Relaxed structures: amorphous Sc0.7Y0.3O0.91N0.39 on 4H-SiC

The learned potential PET-MAD made the insulator by melting and quenching. DFT then relaxed each cell, the stacks only partly.

A cell of the glass alone (N18O42Sc32Y14), relaxed in r2SCAN:
106
Lattice="11.4631 -0.0378 -0.3905 -0.0378 11.6664 0.0431 -0.3905 0.0431 11.3939" pbc="T T T"
Sc 11.192 5.399 -0.353
O 8.568 2.802 -0.109
Y 4.673 5.875 0.078
N 3.616 7.834 0.132
Sc 3.494 1.056 0.268
O 6.028 4.003 0.256
Sc 6.042 11.007 0.616
O 10.739 1.141 0.823
Sc 7.931 4.689 0.754
O 7.173 6.519 0.785
Y 2.505 9.591 1.074
O 5.459 1.233 1.157
O 9.892 4.803 1.325
Sc 10.639 10.784 1.397
O 3.018 2.754 1.728
O 0.988 5.626 1.728
Y 7.455 8.441 1.896
Y 9.842 2.679 2.001
O 0.45 9.236 2.042
N 2.887 11.629 2.092
Y 5.331 3.188 2.164
O 4.294 5.248 2.284
O 7.583 3.588 2.44
Sc 2.357 4.427 2.57
N 9.23 9.767 2.631
N 6.102 10.224 2.658
Sc 1.629 1.393 2.907
Sc 11.113 5.36 2.873
Sc 4.653 0.022 3.209
Sc 10.891 8.715 3.327
N 0.419 3.267 3.422
O 8.908 1.262 3.518
O 9.881 6.964 3.485
O 0.233 0.087 3.575
O 6.425 7.144 3.619
Sc 8.173 10.964 3.841
N 5.688 1.624 4.177
Sc 7.504 2.736 4.304
Sc 4.822 5.791 4.29
O 3.23 4.412 4.536
Y 5.503 8.965 4.543
Sc 10.628 0.91 4.559
O 9.256 4.085 4.627
Y 8.096 6.009 4.563
O 2.513 1.825 4.751
O 0.774 5.692 4.882
N 6.168 4.371 4.977
Sc 4.416 2.888 5.266
N 4.168 10.656 5.273
O 0.686 8.758 5.409
O 7.068 10.076 5.38
Y 1.262 3.687 5.523
N 9.683 11.014 5.516
O 4.337 7.353 5.704
Sc 2.933 0.376 6.078
O 11.02 2.106 6.235
Y 6.078 0.276 6.275
O 7.833 2.124 6.318
Sc 0.244 6.932 6.384
O 8.305 7.091 6.351
Sc 9.665 3.616 6.474
Y 2.73 8.911 6.483
N 4.389 1.6 6.947
Y 8.462 9.207 6.862
Sc -0.134 10.131 6.871
O 10.875 5.206 7.001
Sc 6.585 3.765 7.117
O 10.551 8.279 7.187
N 1.765 10.846 7.318
Sc 9.155 0.569 7.355
O 4.644 4.39 7.359
O 8.32 4.662 7.605
N 1.844 6.89 7.584
O 1.786 3.397 7.922
Y 4.044 6.396 7.899
O 7.492 11.105 7.896
Sc 9.4 6.549 8.14
O 10.392 10.827 8.119
Sc 3.729 2.921 8.406
O 3.438 8.835 8.64
N 9.561 1.925 8.845
Sc 0.998 5.211 8.816
O 6.636 3.064 8.978
N 8.408 8.341 9.006
Y 0.335 2.083 9.069
Sc 8.548 3.626 9.415
Sc 2.382 10.818 9.364
O 5.377 6.896 9.628
Y 10.55 9.157 9.589
O 2.854 5.596 9.753
Sc 1.894 7.632 9.85
Sc 7.668 10.229 9.878
N -0.1 6.837 9.984
O 1.667 0.831 10.161
O 4.108 2.222 10.173
O -0.091 4.01 10.171
O 8.658 5.591 10.178
Sc 7.206 7.249 10.284
Sc 4.547 8.873 10.35
O 1.217 9.537 10.394
O 7.023 0.387 10.709
Sc 9.085 0.975 10.68
Sc 6.03 2.232 10.704
N 9.42 10.592 10.889
N 3.843 10.787 10.955
N 6.478 9.177 11.182

A cell of the glass alone (N18O42Sc32Y14), relaxed in r2SCAN:
106
Lattice="11.2688 -0.0762 -0.0328 -0.0762 11.3976 -0.0742 -0.0328 -0.0742 11.4434" pbc="T T T"
O 2.002 0.386 0.413
Y 3.891 4.206 0.365
Sc 3.978 8.612 0.381
O 10.752 10.38 0.408
O 10.891 4.713 0.583
Y 1.319 6.404 0.813
O 10.754 1.87 0.901
O 7.972 0.04 1.279
Y 7.048 2.345 1.535
N 5.074 7.288 1.494
O 10.732 7.477 1.475
Y 1.4 9.899 1.494
Sc 3.58 1.036 1.59
Sc 9.432 5.885 1.576
O 3.697 10.211 1.673
O 8.089 4.283 1.835
Sc 5.793 10.263 1.756
O 5.241 3.596 2.037
N 2.595 5.035 2.033
Sc 6.234 5.467 2.006
Y 10.036 0.233 2.221
Y 0.655 3.465 2.31
O 5.595 0.779 2.352
O 1.886 7.927 2.776
O 7.855 6.441 2.936
N 2.533 2.174 2.987
Sc 3.658 6.837 3.089
N 10.719 5.287 3.487
Sc 3.716 3.828 3.555
Sc -0.027 7.39 3.577
N 6.424 9.711 3.594
N 0.6 10.536 3.615
O 5.106 5.535 3.714
O 10.948 2.021 3.808
Sc 7.749 8.176 3.895
Sc 7.023 0.285 3.964
N 7.761 2.324 4.008
Y 8.592 4.509 4.083
O 9.704 8.421 4.104
O 8.984 11.261 4.16
Sc 2.187 9.251 4.542
Y 1.594 1.119 4.76
N 3.869 7.979 4.92
O 2.562 5.106 4.997
Sc 10.324 10.074 5.052
Sc 9.542 1.709 5.168
O 4.452 3.072 5.401
Sc 5.665 6.114 5.526
O 0.942 7.951 5.496
Sc 5.461 9.28 5.479
O 6.042 0.561 5.636
Sc 6.387 2.689 5.59
Y 0.446 4.553 5.632
N 6.819 7.751 5.631
O 7.073 4.66 5.726
O 2.444 10.76 5.867
O 9.657 3.604 5.986
Sc 2.772 6.84 6.307
O 10.525 0.442 6.527
N 1.418 2.709 6.483
Sc 3.172 3.804 6.731
O 9.674 9.196 6.822
O 4.335 5.713 7.014
O 9.237 6.365 7.094
Sc 8.368 4.637 7.387
N 1.331 5.728 7.439
Y 11.053 7.377 7.366
O 7.177 2.437 7.476
Y 7.822 8.156 7.618
N 6.005 9.658 7.579
Y 5.754 0.482 7.779
Sc 2.163 10.373 7.827
Sc 0.216 1.86 7.98
O 3.051 8.493 7.978
Sc 10.221 10.421 8.33
O 3.731 3.297 8.678
O 7.025 5.68 8.679
O 0.468 9.077 8.738
O 3.814 11.247 8.753
N 1.152 0.344 8.895
O 9.275 3.891 9.088
Y 4.835 5.38 9.106
Sc 4.767 9.325 9.05
Sc 8.17 1.994 9.193
Sc 1.092 4.815 9.27
O 9.851 0.951 9.412
Sc 2.093 7.544 9.516
N 8.857 9.314 9.519
O 6.904 0.548 9.611
Sc 2.859 1.656 9.669
N 0.828 2.834 9.907
O 0.178 6.595 9.854
O 4.565 7.456 9.944
O 2.641 5.536 10.35
Sc 7.748 4.856 10.465
Sc 7.609 10.539 10.671
Y 10.335 8.245 10.785
Sc 0.332 0.614 10.85
Sc 10.279 3.114 10.865
O 8.065 2.827 11.023
N 5.891 9.435 11.127
N 5.872 5.125 11.178
Sc 6.312 7.325 11.22
O 3.9 2.035 11.341
N 1.965 8.331 11.321
O 8.368 6.617 11.363

A cell of the glass alone (N18O42Sc32Y14), relaxed in r2SCAN:
106
Lattice="11.2853 0.3573 0.3437 0.3573 11.201 0.0583 0.3437 0.0583 11.2193" pbc="T T T"
Sc 5.514 3.984 0.243
Sc 2.465 10.418 0.162
O 10.044 5.269 0.453
O 1.773 3.853 0.645
N 4.464 5.911 0.656
O 10.337 2.176 0.819
Sc 4.306 7.992 0.76
N 7.257 4.768 1.212
Sc 6.726 6.712 1.188
N 8.644 7.695 1.236
O 4.228 2.876 1.295
O 1.92 0.851 1.508
O 8.534 10.612 1.452
Sc 1.151 7.718 1.741
N 2.812 9.065 1.86
O 11.382 10.066 1.939
Y 0.464 2.573 1.966
Sc 3.188 4.672 1.995
O 4.896 0.173 2.262
Sc 9.417 5.977 2.284
O 5.737 8.136 2.38
Sc 9.61 9.103 2.364
Sc 3.579 1.539 2.749
O 7.813 2.507 2.762
O 2.08 6.151 2.828
Sc 1.277 10.732 3.019
Y 6.915 0.533 3.079
Sc 6.758 4.238 3.18
O 10.727 7.396 3.259
O 10.342 4.384 3.376
Y 4.399 9.641 3.379
O 4.76 4.886 3.52
O 7.732 6.151 3.559
N 2.262 3.257 3.652
N 11.003 1.445 4.031
Sc 7.057 8.098 4.035
O 8.814 9.119 4.184
Sc 9.234 2.696 4.332
Y 0.567 5.168 4.285
O 2.979 11.176 4.302
O 5.154 1.966 4.379
Sc 3.243 6.634 4.509
O 6.313 10.113 4.611
O 11.68 9.882 4.807
Sc 4.038 3.644 4.938
N 8.169 0.847 5.135
O 7.6 3.896 5.056
N 3.948 8.341 5.232
O 1.27 7.125 5.299
Sc 10.436 8.27 5.251
Y 1.014 2.111 5.452
Sc 10.471 11.335 5.583
Sc 8.112 5.793 5.664
O 10.052 6.341 5.847
O 3.378 5.338 5.95
Y 4.161 0.379 6.014
Sc 6.779 2.19 6.028
N 7.067 7.51 5.955
Y 2.032 9.385 6.097
Sc 7.582 10.23 6.173
O 10.144 3.195 6.263
O 0.9 4.447 6.496
N 2.811 1.941 6.717
O 5.282 3.513 6.746
O 9.568 9.651 6.716
Sc 5.218 7.774 6.777
O 6.117 0.518 7.123
N 11.346 0.629 7.225
Sc 1.206 6.368 7.269
Sc 10.216 4.861 7.639
N 3.441 10.352 7.593
O 7.834 2.532 7.703
Y 3.207 3.889 7.768
O 8.251 5.541 7.759
O 0.878 8.413 7.757
O 6.258 9.177 7.81
Sc 9.832 2.001 8.059
Sc 1.952 0.697 8.306
O 5.646 6.389 8.316
Y 6.531 4.238 8.354
Y 7.634 7.61 8.527
Sc 10.493 10.055 8.525
N 2.475 6.076 8.833
O 10.945 6.262 8.932
Sc 4.886 10.089 9.144
Y 7.086 1.052 9.238
O 10.24 3.592 9.227
O 1.934 2.802 9.316
N 9.228 0.557 9.469
Sc 1.921 8.206 9.555
N 4.592 3.969 9.707
N 9.281 8.787 9.677
Sc 4.294 6.099 9.787
O 3.436 0.549 10.034
O 1.267 10.374 10.02
Y 0.965 4.699 10.102
O 7.185 3.021 10.276
N 3.8 8.723 10.256
O 6.539 10.611 10.323
Sc 3.318 2.526 10.733
Sc 10.285 7.304 10.734
O 6.721 7.802 10.706
N 0.884 7.305 11.085
Sc 7.961 9.425 11.134
Y 9.118 3.533 11.265
Y 10.736 11.449 11.481

A cell of the glass alone (N18O42Sc32Y14), relaxed in r2SCAN:
106
Lattice="11.474 -0.3105 0.0704 -0.3105 11.1551 0.1744 0.0704 0.1744 11.604" pbc="T T T"
Sc 0.292 3.159 0.056
Y 8.837 4.299 0.207
Sc 6.586 1.847 0.306
O 9.656 2.255 0.284
O 6.786 8.164 0.331
Sc 5.971 6.116 0.351
Sc 3.78 3.103 0.454
O 5.83 3.905 0.637
Sc 11.194 6.496 0.639
N 2.14 1.748 1.094
Sc 3.953 10.549 1.182
O 0.282 8.899 1.253
O 10.794 0.052 1.475
Sc 2.781 6.121 1.458
N 9.321 6.999 1.475
Sc 1.306 0.122 1.877
O -0.028 3.292 2.138
N 3.264 4.32 2.109
Sc 9.907 9.182 2.061
O 6.541 6.075 2.218
O 0.763 6.264 2.174
N 7.087 1.788 2.376
Y 9.472 1.761 2.415
Sc 6.708 8.479 2.417
O 8.939 4.143 2.497
O 2.505 9.988 2.617
N 5.215 9.885 2.703
Sc 1.799 2.933 2.805
O 8.035 9.987 2.816
Y 6.258 3.863 2.924
O 3.15 6.976 3.222
Y 1.248 8.284 3.227
Sc 8.438 6.094 3.323
Sc 11.177 4.626 3.371
Sc 6.642 0.15 3.516
O 1.71 1.097 3.712
N 10.729 8.865 4.012
O 10.076 0.645 4.186
Sc 3.286 5.132 4.208
N 7.483 7.697 4.247
Sc 3.82 9.659 4.327
O 4.642 3.433 4.374
N 1.356 4.365 4.469
O 10.086 5.665 4.729
O 7.17 4.874 4.862
Y 8.698 9.37 4.98
N 4.847 0.185 5.052
Y 0.14 10.972 5.155
Y 3.282 1.742 5.299
O 7.607 -0.084 5.487
N 1.875 9.064 5.529
Sc 6.281 6.915 5.629
O 4.432 5.985 5.748
Sc 9.262 1.245 5.8
O 5.085 8.651 5.914
Y 11.091 7.238 6.072
Sc 8.887 4.474 6.347
N 10.254 2.917 6.379
Y 5.458 4.111 6.41
Sc 0.455 4.532 6.439
O 1.593 0.878 6.496
O 10.421 -0.033 6.69
O 3.451 3.328 6.694
Sc 5.634 10.464 6.717
Y 3.14 7.7 6.81
N 9.503 8.442 6.947
O 1.329 6.454 7.139
O 6.969 5.992 7.41
O 7.381 3.31 7.468
N 10.172 5.539 7.584
Sc 1.959 10.562 7.917
Y 0.122 1.754 8.048
O 1.035 3.807 8.222
Y 8.677 6.985 8.379
Sc 9.694 9.849 8.433
Sc 3.081 3.307 8.625
N 3.32 9.161 8.589
N 5.994 11.107 8.709
N 2.972 1.177 8.774
O 4.926 4.243 8.755
Y 7.747 1.599 8.875
O 0.205 10.338 8.913
O 9.653 0.658 9.024
Sc 6.764 4.603 9.102
Y 0.284 5.989 9.189
O 8.059 8.906 9.422
Sc 4.573 0.127 9.563
O 10.4 7.405 10.089
O 7.552 3.199 10.326
O 0.293 1.671 10.374
O 7.617 6.021 10.494
Sc 3.258 8.465 10.503
Sc 6.693 9.919 10.469
O 2.469 3.532 10.62
Sc 2.232 1.248 10.699
O 1.427 7.556 10.806
Sc 0.32 9.381 10.769
O 7.794 0.469 11.018
Sc 9.946 0.544 11.115
O 4.722 9.758 11.108
N 11.038 4.837 11.259
Sc 8.722 7.896 11.252
O 2.145 10.383 11.257
N 4.748 1.35 11.432
O 9.822 9.664 11.385
O 4.162 6.868 11.594

A cell of the glass alone (N18O42Sc32Y14), relaxed in r2SCAN:
106
Lattice="11.3352 0.0148 0.1045 0.0148 11.5367 -0.0527 0.1045 -0.0527 11.2214" pbc="T T T"
O 10.663 0.772 0.149
Sc 2.174 7.369 0.111
O 8.036 5.364 0.22
O 0.282 6.155 0.162
O 6.889 8.214 0.229
Y 5.22 9.832 0.309
O 4.952 0.848 0.434
Y 0.131 10.047 0.61
O 6.971 2.621 0.894
N 1.774 2.867 0.875
N 3.919 8.117 0.888
N 4.832 4.626 0.96
Sc 11.053 2.539 1.377
O 1.125 8.357 1.601
O 7.909 11.231 1.598
N 1.836 10.958 1.668
Y 3.155 1.06 1.84
Sc 2.95 4.241 1.923
Sc 6.388 0.993 1.955
O 2.281 6.045 2.019
Sc 8.64 5.545 2.093
Y 8.052 8.789 2.111
Sc 0.224 6.717 2.208
O 9.591 7.257 2.154
O 10.102 4.278 2.418
Sc 4.595 6.778 2.436
Sc 2.873 9.248 2.371
O 4.786 10.446 2.424
Sc 5.884 3.945 2.639
O 10.426 10.257 2.623
O 4.884 2.183 3.007
N 6.459 7.439 3.036
Sc 0.747 11.367 3.333
N 10.709 1.664 3.51
O 7.557 4.718 3.601
Y 9.043 11.475 3.685
O 7.437 1.566 3.799
O 1.98 3.992 3.761
N 4.438 4.912 3.752
N 3.567 7.946 3.945
N 2.352 1.218 4.052
Sc 5.443 9.196 4.138
O 7.451 9.904 4.108
Y 9.097 3.224 4.243
O 0.715 6.994 4.221
Sc 2.546 5.894 4.266
Sc 0.859 2.579 4.599
Sc 3.748 3.009 4.593
Sc 6.806 6.362 4.886
N 1.507 10.21 4.918
Sc 6.146 0.902 5.315
O 4.887 10.907 5.324
Sc 2.196 8.392 5.483
Sc 2.952 11.493 5.549
O 10.949 4.275 5.662
O 6.091 8.177 5.833
N 8.618 7.09 5.88
N 9.515 10.835 5.862
Y 10.794 6.608 6.042
Sc 8.04 9.173 5.974
O 4.957 2.307 6.106
O 2.415 2.868 6.143
O 8.466 2.829 6.328
O 2.094 5.968 6.275
Sc 11.374 10.485 6.525
O 6.482 5.243 6.61
O 7.039 0.85 7.036
O 0.257 8.459 6.98
Sc 1.289 4.201 7.083
Sc 9.125 0.831 7.342
N 3.264 8.623 7.29
Sc 9.903 3.751 7.398
N 10.86 1.999 7.478
Y 6.622 3.315 7.589
N 2.335 0.235 7.731
Sc 7.779 6.324 7.712
Sc 5.333 8.586 7.652
Sc 3.378 2.019 7.759
O 7.187 9.659 7.834
N 0.166 5.399 8.297
Y 1.93 7.013 8.264
O 10.658 10.946 8.449
N 8.564 4.633 8.669
Sc 2.8 9.998 8.704
O 1.978 3.029 8.755
Y 6.196 0.111 8.883
O 6.347 7.279 8.899
O 9.246 7.587 8.916
O 5.003 1.994 8.956
Sc 10.786 9.025 9.033
Y 0.494 1.208 9.094
O 4.717 10.003 9.283
O 8.252 1.425 9.496
Sc 7.787 8.807 9.712
O 6.333 4.043 9.774
N 1.316 8.792 9.811
O 2.842 5.958 9.913
Y 9.994 5.858 10.081
Sc 8.329 3.378 10.403
Y 1.37 4.343 10.38
O 7.158 10.602 10.398
O 9.614 9.61 10.696
O 10.47 3.498 10.778
Y 6.076 6.04 10.784
Sc 5.316 2.826 10.93
Sc 8.855 -0.001 11.009

A cell of the glass alone (N18O42Sc32Y14), relaxed in r2SCAN:
106
Lattice="11.3553 0.12 -0.0342 0.12 11.4031 -0.1155 -0.0342 -0.1155 11.3539" pbc="T T T"
O 8.468 4.394 -0.066
O 7.568 0.72 0.192
N 0.672 9.052 0.209
O 3.998 1.129 0.332
Sc 2.871 2.812 0.338
Y 10.895 4.469 0.264
N 9.786 6.776 0.292
Sc 0.023 0.989 0.427
Sc 4.901 5.482 0.776
Sc 8.64 2.513 0.879
O 4.541 9.262 0.871
O 6.619 6.52 1.035
Y 2.534 8.235 1.31
N 1.224 2.444 1.419
Sc 8.481 5.814 1.521
O 4.252 3.681 1.6
Y 10.497 8.577 1.757
Y 6.559 8.716 1.752
N 9.945 1.131 1.924
O 3.563 6.394 1.932
Y 4.055 11.153 1.866
O 8.559 9.638 2.058
Sc 8.06 0.16 2.319
O 6.15 10.932 2.336
O 7.214 2.363 2.407
N 9.637 4.182 2.411
O 0.952 7.16 2.814
Sc 10.996 2.658 3.016
O 9.054 7.14 3.041
Sc 5.361 2.813 3.086
O 2.658 9.86 3.168
Sc 2.406 2.741 3.541
Sc 2.443 5.742 3.543
O 0.947 4.267 3.667
N 4.145 1.217 3.842
Sc 8.345 3.376 3.946
N 10.731 9.454 3.945
Y 10.52 5.85 3.996
O 6.63 8.764 4.113
O 1.167 1.229 4.236
Sc 8.727 8.906 4.2
Sc 1.205 8.549 4.388
O 8.259 11.193 4.42
Y 6.054 10.841 4.523
N 3.643 3.998 4.588
Y 10.587 0.145 4.737
N 9.821 2.279 4.742
O 6.411 3.173 4.826
Sc 2.684 11.359 4.776
N 2.364 6.836 5.321
N 8.857 4.947 5.379
Sc 4.627 2.384 5.823
O 10.835 7.277 5.85
O 1.669 9.952 5.847
Sc 3.83 5.459 6.169
N 5.815 6.203 6.159
O 8.442 8.461 6.209
O 4.834 9.663 6.152
Sc 6.995 4.513 6.305
Sc 6.399 8.126 6.251
O 6.119 0.785 6.412
Sc 10.196 3.384 6.429
O 3.309 0.951 6.522
Sc 8.125 0.996 6.668
O 10.062 11.365 6.738
Sc 1.023 6.406 6.927
Sc 9.309 6.273 6.999
Sc 3.075 8.83 7.009
O 8.367 2.912 7.144
O 5.04 3.857 7.248
Y 10.258 9.191 7.304
N 10.913 5.071 7.471
O 2.364 4.921 7.739
Sc 5.014 11.18 7.657
O 0.223 2.087 7.83
O 3.714 7.098 7.881
O 0.982 8.163 8.232
O 7.606 5.268 8.334
Sc 5.607 6.158 8.273
Y 2.236 0.977 8.49
N 6.389 7.92 8.482
N 3.321 10.157 8.585
O 8.209 0.928 8.75
Sc 0.902 3.92 8.711
O 9.534 7.501 8.672
Sc 10.33 0.82 8.889
O 4.46 1.405 8.864
Sc 4.465 3.428 9.107
Y 8.111 3.241 9.334
O 9.894 10.244 9.261
O 6.098 10.782 9.355
Sc 2.806 6.185 9.514
O 2.507 2.833 9.699
Sc 1.624 9.531 9.786
O 0.787 0.091 9.912
Y 4.966 8.919 9.937
Y 7.908 7.015 10.032
Sc 8.041 10.574 10.004
N 4.543 5.328 10.106
Y 11.192 7.31 10.128
O 6.135 2.916 10.174
N 0.985 5.271 10.336
O 2.908 7.954 10.452
Sc 5.649 1.06 10.571
N 10.17 2.288 10.577
O 7.219 8.91 10.971
